Relaxed crystal structures

Co4Ir3 (R-3m), relaxed in r2SCAN:
{"group": "R-3m", "cell": {"a": 2.642, "c": 43.813}, "sites": [["Ir", "3a", 0, 0, 0], ["Co", "6c", 0, 0, 0.1447], ["Co", "6c", 0, 0, 0.2854], ["Ir", "6c", 0, 0, 0.4291]]}

Co13Ir2 (P-1), relaxed in r2SCAN:
{"group": "P-1", "cell": {"a": 4.383, "b": 5.679, "c": 7.57, "alpha": 72.52, "beta": 73.49, "gamma": 82.7}, "sites": [["Co", "1a", 0, 0, 0], ["Co", "2i", 0.0691, 0.3967, 0.7422], ["Co", "2i", 0.2016, 0.2054, 0.1926], ["Co", "2i", 0.2675, 0.6003, 0.9352], ["Co", "2i", 0.3328, 0.9974, 0.6749], ["Co", "2i", 0.4054, 0.4002, 0.3922], ["Co", "2i", 0.4683, 0.8003, 0.1278], ["Ir", "2i", 0.1371, 0.7946, 0.4647]]}
